Relaxed surfaces of TaMo7Ge16 (I4/mmm)

Miller indices refer to the conventional cell with roughly a = 6.6 Å, c = 16.5 Å. A slab's termination, or an adsorbate's site, needn't be the most stable one. Unless it was free, the lattice is the bulk crystal's, which may come from another functional.

A (001) slab (32 Ge, 14 Mo and 2 Ta atoms), relaxed in r2SCAN with the first 16 atoms held:
48
Lattice="6.6517 0 0 0 6.6517 0 0 0 29.9175" pbc="T T F"
Mo 1.663 1.663 12.904
Mo 4.989 1.663 12.904
Mo 1.663 4.989 12.904
Mo 4.989 4.989 12.904
Ge 0 0 14.225
Ge 3.326 0 14.231
Ge 0 3.326 14.231
Ge 3.326 3.326 14.236
Ge 1.652 1.652 15.681
Ge 5 1.652 15.681
Ge 1.652 5 15.681
Ge 5 5 15.681
Mo 0 0 17.019
Mo 3.326 0 17.019
Mo 0 3.326 17.019
Ta 3.326 3.326 17.019
Ge 1.718 1.718 7.489
Ge 4.934 1.718 7.489
Ge 1.718 4.934 7.489
Ge 4.934 4.934 7.489
Ta 0 0 8.693
Mo 3.326 3.326 8.799
Mo 3.326 0 8.891
Mo 0 3.326 8.891
Ge 1.668 1.668 10.13
Ge 4.984 1.668 10.13
Ge 1.668 4.984 10.13
Ge 4.984 4.984 10.13
Ge 0 0 11.567
Ge 3.326 0 11.58
Ge 0 3.326 11.58
Ge 3.326 3.326 11.586
Ge 1.649 1.649 18.366
Ge 5.002 1.649 18.366
Ge 1.649 5.002 18.366
Ge 5.002 5.002 18.366
Ge 0 0 19.815
Ge 3.326 0 19.812
Ge 0 3.326 19.812
Ge 3.326 3.326 19.805
Mo 1.658 1.658 21.088
Mo 4.994 1.658 21.088
Mo 1.658 4.994 21.088
Mo 4.994 4.994 21.088
Ge 0 0 22.44
Ge 3.326 0 22.435
Ge 0 3.326 22.435
Ge 3.326 3.326 22.41

A (110) slab (48 Ge, 21 Mo and 3 Ta atoms), relaxed in r2SCAN with the first 24 atoms held:
72
Lattice="9.4069 0 0 -4.7035 8.2312 0 0 0 26.6745" pbc="T T F"
Ta 0 0 12.153
Mo 4.703 0 12.153
Ge 2.368 1.338 12.153
Ge 7.039 1.338 12.153
Ge 0 2.783 12.153
Ge 4.703 2.794 12.153
Mo -2.352 4.116 12.153
Mo 2.352 4.116 12.153
Ge 0 5.437 12.153
Ge 4.703 5.448 12.153
Ge -2.336 6.893 12.153
Ge 2.336 6.893 12.153
Mo 2.352 0 14.505
Mo 7.055 0 14.505
Ge 0 1.338 14.521
Ge 4.703 1.338 14.489
Ge 2.352 2.788 14.505
Ge 7.055 2.788 14.505
Mo 0 4.116 14.505
Mo 4.703 4.116 14.505
Ge -2.352 5.443 14.505
Ge 2.352 5.443 14.505
Ge 0 6.893 14.489
Ge 4.703 6.893 14.521
Ge 2.299 1.3 7.349
Ge 7.108 1.3 7.349
Ge -2.404 6.932 7.349
Ge 2.404 6.932 7.349
Ge 0 2.814 7.429
Ge 4.703 5.417 7.429
Ta 4.703 0 7.515
Ge 4.703 2.836 7.473
Ge 0 5.395 7.473
Mo 0 0 7.609
Mo -2.352 4.116 7.604
Mo 2.352 4.116 7.604
Mo 2.372 0 9.815
Mo 7.035 0 9.815
Ge 0 1.355 9.759
Ge 4.703 1.361 9.793
Ge 2.35 2.768 9.772
Ge 7.057 2.768 9.772
Ge -2.353 5.463 9.772
Ge 2.353 5.463 9.772
Ge 0 6.87 9.793
Ge 4.703 6.876 9.759
Mo 0 4.108 9.858
Mo 4.703 4.123 9.858
Mo 0 0 16.823
Mo -2.352 4.116 16.802
Mo 2.352 4.116 16.802
Ta 4.703 0 16.886
Ge 2.321 1.368 16.875
Ge 7.086 1.368 16.875
Ge 0 2.781 16.88
Ge 4.703 2.77 16.898
Ge 4.703 5.45 16.88
Ge 0 5.461 16.898
Ge -2.383 6.863 16.875
Ge 2.383 6.863 16.875
Mo 2.343 0 19.038
Mo 7.064 0 19.038
Mo 0 4.099 19.064
Mo 4.703 4.132 19.064
Ge 2.36 2.824 19.23
Ge 7.047 2.824 19.23
Ge -2.343 5.408 19.23
Ge 2.343 5.408 19.23
Ge 0 1.296 19.261
Ge 4.703 6.935 19.261
Ge 4.703 1.299 19.377
Ge 0 6.932 19.377

A (101) slab (32 Ge, 14 Mo and 2 Ta atoms), relaxed in r2SCAN with the first 16 atoms held:
48
Lattice="6.6517 0 0 -3.3258 8.8777 0 0 0 26.2487" pbc="T T F"
Mo 1.663 1.947 11.58
Mo 4.989 1.947 11.58
Mo 0 6.386 11.58
Ta 3.326 6.386 11.58
Ge 0 0.088 12.623
Ge 3.326 0.093 12.625
Ge -1.652 4.518 12.631
Ge 1.652 4.518 12.631
Ge 0 2.549 13.617
Ge 3.326 2.555 13.62
Ge -1.652 6.999 13.634
Ge 1.652 6.999 13.634
Mo 1.663 0.701 14.664
Mo 4.989 0.701 14.664
Mo 0 5.14 14.664
Mo 3.326 5.14 14.664
Ge 1.651 0.54 7.53
Ge 5.001 0.54 7.53
Ge 0 4.967 7.505
Ge 3.326 4.959 7.527
Mo 1.663 3.164 8.6
Mo 4.989 3.164 8.6
Mo 0 7.618 8.584
Mo 3.326 7.6 8.623
Ge 3.326 1.335 9.438
Ge -1.639 5.765 9.419
Ge 1.639 5.765 9.419
Ge 0 1.329 9.455
Ge 0 3.812 10.525
Ge 3.326 3.805 10.528
Ge -1.633 8.272 10.514
Ge 1.633 8.272 10.514
Ge 1.648 3.271 15.679
Ge 5.003 3.271 15.679
Ge 0 7.722 15.713
Ge 3.326 7.717 15.713
Ge 0 1.329 16.788
Ge 3.326 1.328 16.807
Ge -1.643 5.782 16.793
Ge 1.643 5.782 16.793
Mo 0 3.908 17.621
Mo -1.665 8.372 17.637
Mo 1.665 8.372 17.637
Ta 3.326 3.954 17.743
Ge 1.649 2.048 18.74
Ge 5.003 2.048 18.74
Ge 0 6.574 18.729
Ge 3.326 6.592 18.73

A (103) slab (48 Ge, 21 Mo and 3 Ta atoms), relaxed in r2SCAN with the first 24 atoms held:
72
Lattice="6.6517 0 0 -3.3258 12.9346 0 0 0 25.5557" pbc="T T F"
Mo 1.663 1.443 11.717
Mo 4.989 1.443 11.717
Ge 0 3.574 11.687
Ge 3.326 3.571 11.683
Ge 1.674 5.785 11.736
Ge 4.978 5.785 11.736
Mo 0 7.911 11.717
Mo 3.326 7.911 11.717
Ge -1.674 10.036 11.698
Ge 1.674 10.036 11.698
Ge 0 12.247 11.748
Ge 3.326 12.25 11.752
Ge 0 1.005 13.799
Ge 3.326 1.001 13.795
Ta 0 5.345 13.834
Mo 3.326 5.345 13.834
Ge -1.674 7.488 13.801
Ge 1.674 7.488 13.801
Mo -1.663 11.812 13.834
Mo 1.663 11.812 13.834
Ge 1.674 3.202 13.867
Ge 4.978 3.202 13.867
Ge 0 9.685 13.868
Ge 3.326 9.689 13.873
Ge 0 4.515 7.445
Ge 3.326 4.491 7.405
Ge 3.326 8.585 7.408
Ge -1.76 11.022 7.389
Ge 1.759 11.021 7.39
Ge 1.684 2.142 7.486
Ge 4.967 2.141 7.486
Ge 0 8.53 7.475
Mo 0 0.146 7.637
Mo 3.326 0.105 7.688
Mo -1.684 6.571 7.653
Mo 1.685 6.571 7.653
Ta 0 10.463 9.473
Ge 0 1.905 9.608
Ge 3.326 1.887 9.612
Mo 1.669 3.984 9.558
Mo 4.983 3.984 9.558
Ge 0 6.117 9.58
Ge 3.326 6.107 9.588
Ge -1.695 8.327 9.592
Ge 1.695 8.327 9.592
Mo 3.326 10.463 9.583
Ge -1.694 12.618 9.586
Ge 1.693 12.617 9.586
Ge 1.671 0.672 15.939
Ge 4.98 0.672 15.94
Ge 0 11.355 15.947
Mo 0 2.788 16.014
Mo 3.326 2.787 16.007
Ge 1.692 4.898 15.969
Ge 4.959 4.898 15.969
Ge 0 7.131 15.973
Ge 3.326 7.133 15.967
Mo -1.663 9.272 16
Mo 1.663 9.272 16
Ge 3.326 11.36 15.974
Mo 3.325 0.168 17.867
Mo -1.673 6.657 17.901
Mo 1.674 6.657 17.901
Ta 0 0.221 17.99
Ge 1.719 2.295 18.104
Ge 4.933 2.296 18.105
Ge 3.327 4.648 18.142
Ge 0 4.683 18.055
Ge 0 8.734 18.121
Ge 3.327 8.721 18.14
Ge -1.641 11.081 18.096
Ge 1.642 11.082 18.094
